Relaxed structures from a DFT study of interstitial Si in Ta2O5 (C2/c)

They can include metastable forms and reference structures, such as a clean host or a free molecule. Learned potentials proposed many of the starting structures, and made any amorphous part.

A periodic cell (O50SiTa20, charge +2), relaxed in HSE06:
71
Lattice="6.4114 -7.3006 0.0282 -7.7548 -2.4335 5.341 -5.068 -7.3006 -5.3974" pbc="T T T"
Ta -0.924 -13.499 -4.364
O -5.418 -6.803 -4.153
Ta -3.705 -10.86 -3.932
Ta -3.749 -6.128 -3.934
O -1.792 -14.988 -3.373
O -1.779 -10.075 -3.329
O 2.15 -11.899 -2.811
O -4.304 -9.433 -2.762
O -0.696 -12.541 -2.588
O -7.182 -9.997 -2.565
O -0.803 -7.567 -2.554
O 3.125 -9.392 -2.038
O -3.325 -6.957 -2.031
O -3.332 -11.697 -1.726
Ta -1.134 -11.037 -1.739
Ta -7.866 -8.501 -1.504
Ta -1.315 -6.034 -1.461
O -6.087 -12.672 -1.37
Ta -4.353 -13.451 -1.286
O 0.475 -10.21 -1.347
O -6.082 -7.838 -1.31
Ta 2.216 -11.037 -1.194
Ta -4.303 -8.394 -1.241
O 0.355 -5.361 -1.245
Ta 2.272 -5.967 -1.007
O 4.016 -7.058 -0.908
O -2.448 -14.229 -0.703
O -8.894 -11.805 -0.717
O -2.489 -9.518 -0.66
O -2.416 -4.525 -0.678
O -4.955 -5.169 -0.159
O -4.949 -14.83 -0.121
O -4.767 -10.173 -0.088
O 1.509 -7.561 -0.105
O 1.422 -2.655 -0.112
Si -3.201 -10.948 -0.007
O -7.913 -14.336 0.081
O -1.638 -11.726 0.065
O -7.863 -9.429 0.106
O -1.455 -7.067 0.096
O -1.419 -2.208 0.113
O -3.917 -12.379 0.638
O -10.403 -10.073 0.625
O -3.955 -7.668 0.68
O -3.925 -2.792 0.663
O 2.401 -5.106 0.935
Ta -8.626 -10.859 1.17
Ta -8.511 -6.206 1.189
O -6.885 -11.691 1.321
O -0.318 -9.224 1.347
Ta -2.051 -8.445 1.262
O -6.733 -6.762 1.26
Ta -2.101 -3.671 1.276
Ta 1.452 -8.564 1.417
O -0.346 -4.367 1.409
Ta -4.949 -6.097 1.451
Ta -5.275 -10.868 1.712
O -3.069 -10.201 1.703
O -9.492 -7.641 1.978
O -3.123 -5.21 1.985
O 0.795 -7.022 2.53
O -5.635 -4.6 2.511
O -5.71 -9.362 2.561
O -8.513 -5.167 2.71
O -2.131 -7.573 2.843
O -4.612 -6.91 3.349
O -4.626 -2.085 3.36
Ta -2.701 -11.039 3.903
O -0.993 -10.231 3.963
Ta -2.788 -6.032 3.957
Ta -5.647 -3.625 4.065

A periodic cell (O50SiTa20), relaxed in HSE06:
71
Lattice="6.4114 -7.3006 0.0282 -7.7548 -2.4335 5.341 -5.068 -7.3006 -5.3974" pbc="T T T"
O -6.021 -7.373 -4.166
Ta -0.963 -13.358 -4.138
Ta -3.634 -10.952 -3.982
O -1.79 -10.075 -3.379
O -1.986 -14.898 -3.298
Si -4.692 -7.666 -3.319
O -4.27 -9.279 -3.001
O 2.179 -12.009 -2.829
O -7.178 -9.892 -2.663
O -0.785 -12.459 -2.566
O -0.678 -7.578 -2.552
O -3.299 -11.783 -2.045
O 3.136 -9.443 -2.02
O -3.022 -7.006 -1.816
Ta -1.433 -10.871 -1.488
Ta -7.872 -8.484 -1.454
O -6.098 -12.666 -1.362
O 0.375 -10.302 -1.387
Ta -4.323 -13.354 -1.329
Ta 2.16 -10.981 -1.273
Ta -1.386 -6.129 -1.318
Ta 2.111 -6.116 -1.339
O 0.394 -5.365 -1.296
Ta -4.293 -8.389 -1.065
O -6.19 -7.809 -1.123
O -8.872 -11.876 -0.711
O -2.396 -9.392 -0.656
O 3.879 -6.975 -0.731
O -2.44 -4.57 -0.664
O -2.527 -14.285 -0.637
O -5.08 -14.885 -0.287
O -4.932 -10.09 -0.214
O 1.445 -7.602 -0.155
O -4.93 -5.159 -0.157
O 1.447 -2.687 -0.125
O -1.468 -2.279 0.025
O -7.856 -14.397 0.133
O -1.42 -11.889 0.065
O -7.832 -9.535 0.076
O -1.329 -7.041 0.276
O -10.238 -10.029 0.567
O -3.963 -2.795 0.634
O -3.951 -12.575 0.668
O 2.375 -5.221 0.669
O -3.905 -7.598 0.756
Ta -8.448 -10.956 1.222
Ta -8.424 -6.003 1.186
O -6.712 -11.721 1.294
Ta -2.065 -8.557 1.3
Ta -10.959 -8.28 1.274
Ta -2.129 -3.667 1.25
Ta -4.943 -11.001 1.362
O -0.328 -9.287 1.394
Ta 1.441 -8.538 1.416
O -6.7 -6.763 1.356
O -0.339 -4.314 1.396
Ta -4.945 -6.041 1.454
O -3.134 -10.088 1.99
O -3.102 -5.2 2.041
O -9.315 -7.615 2.055
O -5.658 -9.492 2.444
O 0.691 -7.022 2.538
O -5.606 -4.572 2.537
O -8.499 -5.053 2.732
O -2.126 -7.603 2.865
O -4.647 -2.108 3.337
O -4.62 -6.97 3.361
Ta -2.785 -10.916 3.938
Ta -2.783 -6.108 3.968
O -1 -10.265 4.074
Ta -5.613 -3.61 4.11

A periodic cell (O50SiTa20, charge +1, net moment 1 μB), relaxed in HSE06:
71
Lattice="6.4114 -7.3006 0.0282 -7.7548 -2.4335 5.341 -5.068 -7.3006 -5.3974" pbc="T T T"
Ta -0.968 -13.349 -4.157
O -6.031 -7.395 -4.198
Ta -3.619 -10.964 -3.98
O -1.808 -10.052 -3.37
Si -4.676 -7.71 -3.446
O -1.967 -14.9 -3.305
O -4.328 -9.248 -2.98
O 2.15 -12 -2.822
O -7.19 -9.913 -2.658
O -0.799 -12.452 -2.579
O -0.713 -7.575 -2.554
O -3.304 -11.761 -2.044
O 3.135 -9.448 -2.022
O -3.092 -7.01 -1.82
Ta -1.419 -10.877 -1.488
Ta -7.851 -8.479 -1.471
O -6.091 -12.668 -1.357
O 0.377 -10.293 -1.379
Ta -4.309 -13.346 -1.332
O -6.093 -7.806 -1.29
Ta -1.393 -6.142 -1.314
Ta 2.101 -6.119 -1.35
O 0.371 -5.378 -1.291
Ta 2.156 -10.984 -1.246
Ta -4.248 -8.43 -1.014
O -2.497 -14.274 -0.655
O -8.871 -11.861 -0.703
O 3.866 -6.974 -0.732
O -2.446 -4.586 -0.665
O -2.401 -9.395 -0.645
O -5.058 -14.877 -0.28
O -4.918 -10.087 -0.19
O 1.44 -7.599 -0.153
O -4.932 -5.16 -0.144
O 1.448 -2.653 -0.093
O -1.467 -2.296 0.021
O -7.853 -14.396 0.135
O -1.415 -11.882 0.069
O -7.812 -9.497 0.071
O -1.352 -7.061 0.27
O -10.255 -10.015 0.585
O -3.958 -2.795 0.636
O -3.947 -12.582 0.675
O 2.373 -5.215 0.666
O -3.918 -7.631 0.766
Ta -8.46 -10.942 1.211
Ta -8.419 -5.999 1.185
O -6.725 -11.712 1.295
Ta -2.047 -8.572 1.333
Ta -10.979 -8.242 1.296
O -6.697 -6.781 1.331
Ta -2.123 -3.679 1.25
Ta -4.949 -11.026 1.393
O -0.313 -9.294 1.415
Ta 1.452 -8.531 1.415
O -0.327 -4.309 1.405
Ta -4.952 -6.042 1.47
O -3.136 -10.092 2.002
O -3.104 -5.214 2.044
O -9.329 -7.611 2.052
O -5.67 -9.498 2.441
O 0.706 -7.016 2.537
O -5.617 -4.577 2.544
O -8.492 -5.052 2.733
O -2.118 -7.603 2.881
O -4.626 -6.971 3.366
O -4.625 -2.097 3.351
Ta -2.784 -10.921 3.942
Ta -2.776 -6.095 3.967
O -1 -10.258 4.079
Ta -5.61 -3.593 4.104

A periodic cell (O50SiTa20, charge +4), relaxed in DD-RSH-CAM:
71
Lattice="6.4114 -7.3006 0.0282 -7.7548 -2.4335 5.341 -5.068 -7.3006 -5.3974" pbc="T T T"
Ta -0.764 -13.403 -4.093
Ta -3.6 -10.899 -3.99
O -5.376 -6.757 -4.025
Ta -3.563 -6.285 -3.91
O -1.763 -14.908 -3.356
O -1.762 -10.064 -3.365
O 1.995 -11.666 -3.083
O -4.23 -9.431 -2.857
O -7.199 -9.993 -2.65
O -0.804 -12.418 -2.557
O -0.798 -7.553 -2.648
O -3.297 -11.835 -2.084
O 3.128 -9.359 -1.973
O -3.32 -6.892 -2.045
Ta -1.428 -10.925 -1.451
Ta -7.82 -8.572 -1.502
Ta -1.398 -6.046 -1.488
Ta -4.138 -13.389 -1.398
O -6.076 -7.863 -1.364
Ta 2.149 -10.905 -1.27
O 0.351 -10.305 -1.3
Ta -4.297 -8.525 -1.269
O 0.361 -5.386 -1.336
Ta 2.12 -6.076 -1.173
O -6.05 -12.842 -1.064
O -2.55 -14.311 -0.686
O -8.855 -11.864 -0.734
O -2.447 -9.374 -0.7
O 4.032 -6.896 -0.655
O -2.453 -4.518 -0.743
O -4.938 -9.987 -0.159
O -4.908 -5.15 -0.221
O 1.484 -2.697 -0.166
O 1.525 -7.54 -0.092
O -5.092 -14.747 0.015
O -1.69 -11.933 0.079
O -7.833 -9.545 0.06
O -1.447 -7.012 0.076
O -1.433 -2.16 0.107
O -7.57 -14.142 0.266
O -10.336 -10.096 0.581
O -3.939 -7.625 0.641
O 2.569 -5.145 0.648
O -3.949 -2.783 0.584
Si -6.024 -13.419 0.678
O -4.322 -12.591 0.709
Ta -8.479 -11.004 1.18
Ta -2.052 -8.467 1.175
Ta -8.524 -6.116 1.225
Ta -2.056 -3.658 1.188
O -6.667 -11.877 1.253
O -0.31 -9.202 1.285
O -6.763 -6.744 1.276
Ta -4.974 -6.095 1.324
O -0.302 -4.319 1.345
Ta 1.465 -8.585 1.428
Ta -4.863 -10.766 1.484
O -3.128 -10.048 1.974
O -9.587 -7.64 1.97
O -3.054 -5.211 2.028
O 0.753 -7.065 2.522
O -5.571 -4.628 2.47
O -5.712 -9.456 2.553
O -8.592 -5.102 2.726
O -2.089 -7.564 2.783
O -4.611 -2.109 3.296
O -4.573 -6.974 3.358
Ta -2.869 -6.11 3.797
Ta -2.74 -10.913 3.945
O -0.964 -10.29 3.999
Ta -5.609 -3.681 4.02

A periodic cell (O50SiTa20, charge +1, net moment 1 μB), relaxed in DD-RSH-CAM:
71
Lattice="6.4114 -7.3006 0.0282 -7.7548 -2.4335 5.341 -5.068 -7.3006 -5.3974" pbc="T T T"
Ta -0.982 -13.35 -4.164
O -6.05 -7.391 -4.18
Ta -3.618 -10.961 -3.974
Si -4.704 -7.727 -3.461
O -1.815 -10.041 -3.358
O -1.97 -14.896 -3.299
O -4.334 -9.236 -2.984
O 2.174 -12.01 -2.804
O -7.208 -9.908 -2.672
O -0.82 -12.443 -2.602
O -0.725 -7.564 -2.576
O -3.311 -11.762 -2.051
O 3.134 -9.458 -2.026
O -3.084 -7.017 -1.823
Ta -1.423 -10.88 -1.496
Ta -7.852 -8.483 -1.475
O -6.09 -12.702 -1.351
O 0.376 -10.327 -1.387
Ta -4.304 -13.35 -1.323
O -6.09 -7.84 -1.291
Ta -1.4 -6.147 -1.319
Ta 2.108 -6.125 -1.344
O 0.374 -5.417 -1.297
Ta 2.16 -10.989 -1.243
Ta -4.238 -8.429 -1.007
O -2.492 -14.279 -0.65
O -8.866 -11.872 -0.695
O 3.868 -6.983 -0.727
O -2.441 -4.59 -0.657
O -2.401 -9.4 -0.642
O -5.035 -14.866 -0.253
O -4.907 -10.075 -0.173
O 1.455 -7.588 -0.13
O -4.913 -5.15 -0.127
O 1.465 -2.649 -0.077
O -1.483 -2.29 0.015
O -7.869 -14.414 0.116
O -1.432 -11.889 0.051
O -7.823 -9.504 0.056
O -1.36 -7.066 0.256
O -10.248 -10.011 0.575
O -3.961 -2.788 0.629
O -3.941 -12.562 0.662
O 2.372 -5.206 0.663
O -3.917 -7.621 0.758
Ta -8.462 -10.936 1.204
Ta -8.421 -5.995 1.178
Ta -2.13 -3.67 1.244
O -6.723 -11.681 1.294
Ta -2.048 -8.567 1.328
Ta -10.969 -8.252 1.309
O -6.693 -6.741 1.327
Ta -4.944 -11.02 1.396
O -0.315 -9.264 1.417
Ta 1.457 -8.527 1.424
O -0.329 -4.275 1.402
Ta -4.943 -6.035 1.476
O -3.134 -10.081 2.009
O -9.33 -7.599 2.053
O -3.103 -5.205 2.051
O -5.655 -9.509 2.459
O 0.72 -7.023 2.559
O -5.602 -4.584 2.562
O -8.505 -5.046 2.719
O -2.129 -7.592 2.863
O -4.628 -2.106 3.348
O -4.625 -6.98 3.356
Ta -2.787 -10.929 3.935
Ta -2.778 -6.102 3.963
O -1 -10.29 4.083
Ta -5.606 -3.6 4.111

A periodic cell (O50SiTa20), relaxed in DD-RSH-CAM:
71
Lattice="6.4114 -7.3006 0.0282 -7.7548 -2.4335 5.341 -5.068 -7.3006 -5.3974" pbc="T T T"
Ta -0.971 -13.361 -4.143
O -6.027 -7.365 -4.144
Ta -3.633 -10.948 -3.976
O -1.796 -10.065 -3.369
O -1.986 -14.895 -3.294
Si -4.709 -7.677 -3.313
O -4.271 -9.272 -3.002
O 2.204 -12.016 -2.812
O -7.197 -9.888 -2.675
O -0.804 -12.451 -2.587
O -0.693 -7.567 -2.576
O -3.305 -11.782 -2.052
O 3.137 -9.454 -2.021
O -3.014 -7.013 -1.824
Ta -1.434 -10.875 -1.496
Ta -7.877 -8.489 -1.458
O -6.098 -12.698 -1.358
O 0.375 -10.334 -1.394
Ta -4.321 -13.356 -1.32
Ta 2.164 -10.987 -1.269
Ta -1.389 -6.131 -1.324
Ta 2.115 -6.121 -1.334
O 0.397 -5.403 -1.303
Ta -4.291 -8.387 -1.062
O -6.192 -7.842 -1.124
O -8.869 -11.888 -0.704
O -2.395 -9.396 -0.654
O 3.88 -6.983 -0.724
O -2.436 -4.575 -0.657
O -2.525 -14.29 -0.631
O -5.064 -14.873 -0.269
O -4.923 -10.079 -0.199
O 1.461 -7.592 -0.131
O -4.913 -5.149 -0.141
O 1.465 -2.683 -0.109
O -1.436 -11.896 0.047
O -1.483 -2.274 0.02
O -7.871 -14.414 0.115
O -7.846 -9.545 0.06
O -1.34 -7.047 0.259
O -10.237 -10.024 0.559
O -3.964 -2.787 0.629
O -3.945 -12.557 0.658
O -3.905 -7.592 0.744
O 2.38 -5.213 0.666
Ta -8.448 -10.953 1.215
Ta -8.426 -5.998 1.179
Ta -2.136 -3.66 1.245
O -6.71 -11.691 1.295
Ta -2.064 -8.551 1.296
Ta -10.949 -8.279 1.274
O -6.697 -6.724 1.349
Ta -4.94 -10.997 1.368
O -0.328 -9.256 1.395
Ta 1.445 -8.535 1.425
O -0.34 -4.28 1.393
Ta -4.938 -6.035 1.459
O -3.134 -10.077 1.996
O -3.103 -5.193 2.046
O -9.317 -7.602 2.058
O -5.643 -9.503 2.463
O 0.707 -7.028 2.558
O -5.592 -4.58 2.553
O -8.513 -5.045 2.717
O -2.137 -7.594 2.848
O -4.653 -2.118 3.333
O -4.618 -6.98 3.351
Ta -2.788 -10.923 3.933
Ta -2.785 -6.114 3.964
O -1.001 -10.296 4.077
Ta -5.611 -3.616 4.115

A periodic cell (O50SiTa20, charge +3, net moment 1 μB), relaxed in DD-RSH-CAM:
71
Lattice="6.4114 -7.3006 0.0282 -7.7548 -2.4335 5.341 -5.068 -7.3006 -5.3974" pbc="T T T"
Ta -0.75 -13.375 -4.114
Ta -3.605 -10.901 -3.999
O -5.374 -6.767 -4.019
Ta -3.557 -6.293 -3.898
O -1.758 -14.903 -3.36
O -1.764 -10.066 -3.376
O 2.016 -11.674 -3.069
O -4.232 -9.44 -2.858
O -0.796 -7.56 -2.652
O -0.809 -12.424 -2.557
O -7.214 -10.01 -2.644
O -3.29 -11.831 -2.085
O 3.136 -9.36 -1.972
O -3.315 -6.906 -2.04
Ta -1.427 -10.923 -1.452
Ta -7.828 -8.569 -1.512
Ta -1.395 -6.047 -1.491
Ta -4.13 -13.384 -1.382
O -6.078 -7.879 -1.37
Ta 2.14 -10.921 -1.251
O 0.348 -10.293 -1.314
Ta -4.3 -8.539 -1.259
O 0.359 -5.385 -1.343
Ta 2.142 -6.032 -1.224
O -5.994 -12.836 -0.993
O -2.448 -4.522 -0.756
O -2.534 -14.31 -0.682
O -8.88 -11.844 -0.731
O -2.446 -9.379 -0.711
O 4.03 -6.888 -0.664
O -4.928 -5.156 -0.259
O -4.931 -10.006 -0.156
O 1.469 -2.691 -0.165
O 1.529 -7.518 -0.092
O -5.062 -14.763 0.032
O -1.675 -11.923 0.079
O -7.832 -9.545 0.056
O -1.447 -7.016 0.068
O -1.453 -2.178 0.112
O -7.538 -14.155 0.318
O -10.334 -10.102 0.591
O -3.941 -7.635 0.617
O 2.575 -5.129 0.63
O -3.96 -2.776 0.575
Si -6.014 -13.438 0.691
O -4.263 -12.597 0.739
Ta -8.467 -11.008 1.175
Ta -2.051 -8.464 1.186
Ta -8.525 -6.11 1.231
Ta -2.073 -3.698 1.207
O -6.652 -11.879 1.267
O -0.305 -9.183 1.286
O -6.772 -6.725 1.264
Ta -4.947 -6.089 1.332
Ta 1.477 -8.553 1.406
O -0.306 -4.334 1.354
Ta -4.852 -10.786 1.496
O -3.162 -5.192 1.892
O -3.124 -10.042 1.977
O -9.574 -7.65 1.973
O -5.725 -9.485 2.548
O 0.757 -7.055 2.534
O -5.616 -4.61 2.463
O -8.579 -5.098 2.738
O -2.092 -7.537 2.762
O -4.661 -6.991 3.258
O -4.615 -2.104 3.301
Ta -2.847 -6.08 3.824
Ta -2.753 -10.929 3.962
O -0.978 -10.283 4.019
Ta -5.619 -3.67 4.006

A periodic cell (O50SiTa20, charge +2), relaxed in DD-RSH-CAM:
71
Lattice="6.4114 -7.3006 0.0282 -7.7548 -2.4335 5.341 -5.068 -7.3006 -5.3974" pbc="T T T"
Ta -0.93 -13.491 -4.363
O -5.416 -6.775 -4.164
Ta -3.703 -10.855 -3.924
Ta -3.75 -6.13 -3.929
O -1.792 -14.979 -3.365
O -1.776 -10.066 -3.321
O 2.165 -11.914 -2.792
O -4.29 -9.443 -2.747
O -0.716 -12.533 -2.599
O -7.198 -9.988 -2.583
O -0.818 -7.551 -2.573
O 3.123 -9.4 -2.046
O -3.34 -6.97 -2.045
O -3.333 -11.702 -1.719
Ta -1.143 -11.035 -1.742
Ta -7.869 -8.504 -1.51
Ta -1.314 -6.033 -1.466
O -6.089 -12.708 -1.372
Ta -4.347 -13.451 -1.277
O 0.48 -10.246 -1.35
O -6.082 -7.873 -1.306
Ta 2.226 -11.043 -1.188
Ta -4.3 -8.4 -1.235
O 0.353 -5.389 -1.233
Ta 2.278 -5.975 -1.007
O 4.018 -7.065 -0.895
O -2.441 -14.234 -0.696
O -8.895 -11.815 -0.711
O -2.497 -9.526 -0.652
O -2.415 -4.532 -0.67
O -4.927 -14.813 -0.095
O -4.752 -10.182 -0.075
O 1.529 -7.548 -0.082
O -4.935 -5.161 -0.143
O 1.434 -2.647 -0.091
Si -3.201 -10.948 -0.008
O -7.934 -14.349 0.058
O -1.652 -11.717 0.052
O -7.883 -9.438 0.089
O -1.478 -7.083 0.071
O -1.43 -2.215 0.093
O -3.909 -12.371 0.629
O -10.404 -10.066 0.617
O -3.963 -7.663 0.672
O -3.924 -2.782 0.657
O 2.398 -5.099 0.923
Ta -8.636 -10.853 1.164
Ta -8.515 -6.2 1.182
O -6.889 -11.656 1.324
O -0.315 -9.189 1.348
Ta -2.056 -8.445 1.252
O -6.734 -6.727 1.255
Ta -2.108 -3.665 1.271
Ta 1.458 -8.557 1.427
O -0.349 -4.332 1.407
Ta -4.947 -6.094 1.456
Ta -5.267 -10.868 1.715
O -3.068 -10.197 1.695
O -9.477 -7.628 1.991
O -3.124 -5.202 1.991
O -5.62 -4.609 2.529
O -5.691 -9.369 2.572
O 0.812 -7.03 2.553
O -8.528 -5.157 2.694
O -2.149 -7.565 2.821
O -4.613 -6.919 3.34
O -4.626 -2.095 3.353
Ta -2.703 -11.044 3.897
Ta -2.795 -6.038 3.946
O -0.99 -10.266 3.964
Ta -5.641 -3.631 4.071
